Relaxed crystal structures

RbCd4Bi2As (R-3m), relaxed in r2SCAN+rVV10:
{"group": "R-3m", "cell": {"a": 4.751, "c": 37.964}, "sites": [["Rb", "3a", 0, 0, 0], ["Cd", "6c", 0, 0, 0.193], ["Cd", "6c", 0, 0, 0.4223], ["Bi", "6c", 0, 0, 0.269], ["As", "3b", 0, 0, 0.5]]}

KBi (P4/mmm), relaxed in r2SCAN+rVV10:
{"group": "P4/mmm", "cell": {"a": 3.468, "c": 5.496}, "sites": [["Bi", "1a", 0, 0, 0], ["K", "1d", 0.5, 0.5, 0.5]]}

KNaBi2 (P4/mmm), relaxed in r2SCAN+rVV10:
{"group": "P4/mmm", "cell": {"a": 4.863, "c": 5.205}, "sites": [["K", "1a", 0, 0, 0], ["Na", "1c", 0.5, 0.5, 0], ["Bi", "2e", 0, 0.5, 0.5]]}

KNa2Bi3 (P4/mmm), relaxed in r2SCAN+rVV10:
{"group": "P4/mmm", "cell": {"a": 3.404, "c": 15.243}, "sites": [["K", "1c", 0.5, 0.5, 0], ["Na", "2h", 0.5, 0.5, 0.3403], ["Bi", "2g", 0, 0, 0.1822], ["Bi", "1b", 0, 0, 0.5]]}

KNaBi2 (P4/mmm), relaxed in r2SCAN+rVV10:
{"group": "P4/mmm", "cell": {"a": 3.42, "c": 10.368}, "sites": [["K", "1c", 0.5, 0.5, 0], ["Na", "1d", 0.5, 0.5, 0.5], ["Bi", "2g", 0, 0, 0.2673]]}

RbNaBi2 (P4/mmm), relaxed in r2SCAN+rVV10:
{"group": "P4/mmm", "cell": {"a": 3.434, "c": 10.688}, "sites": [["Rb", "1c", 0.5, 0.5, 0], ["Na", "1d", 0.5, 0.5, 0.5], ["Bi", "2g", 0, 0, 0.2737]]}

KNaBi2 (P21/c), relaxed in r2SCAN+rVV10:
{"group": "P2_1/c", "cell": {"a": 7.332, "b": 6.838, "c": 13.367, "beta": 120.73}, "sites": [["Bi", "4e", 0.3529, 0.9377, 0.3199], ["Bi", "4e", 0.2655, 0.1684, 0.1053], ["K", "4e", 0.222, 0.4355, 0.3297], ["Na", "4e", 0.2258, 0.6859, 0.0674]]}

KNaBi2 (P21/c), relaxed in r2SCAN+rVV10:
{"group": "P2_1/c", "cell": {"a": 6.22, "b": 7.814, "c": 12.081, "beta": 106.56}, "sites": [["Bi", "4e", 0.2524, 1.0051, 0.281], ["Bi", "4e", 0.3858, 0.2401, 0.1102], ["Na", "4e", 0.2721, 0.4203, 0.3378], ["K", "4e", 0.1991, 0.6906, 0.0526]]}

KNa2Bi3 (Pmmm), relaxed in r2SCAN+rVV10:
{"group": "Pmmm", "cell": {"a": 3.35, "b": 4.945, "c": 10.925}, "sites": [["K", "1a", 0, 0, 0], ["Na", "2q", 0, 0, 0.3396], ["Bi", "2t", 0.5, 0.5, 0.1976], ["Bi", "1h", 0.5, 0.5, 0.5]]}

KNa2Bi3 (Pmmm), relaxed in r2SCAN+rVV10:
{"group": "Pmmm", "cell": {"a": 3.4, "b": 4.974, "c": 21.513}, "sites": [["Na", "1a", 0, 0, 0], ["K", "2q", 0, 0, 0.1714], ["Na", "2q", 0, 0, 0.3402], ["Na", "1c", 0, 0, 0.5], ["Bi", "2t", 0.5, 0.5, 0.0722], ["Bi", "2t", 0.5, 0.5, 0.2698], ["Bi", "2t", 0.5, 0.5, 0.418]]}
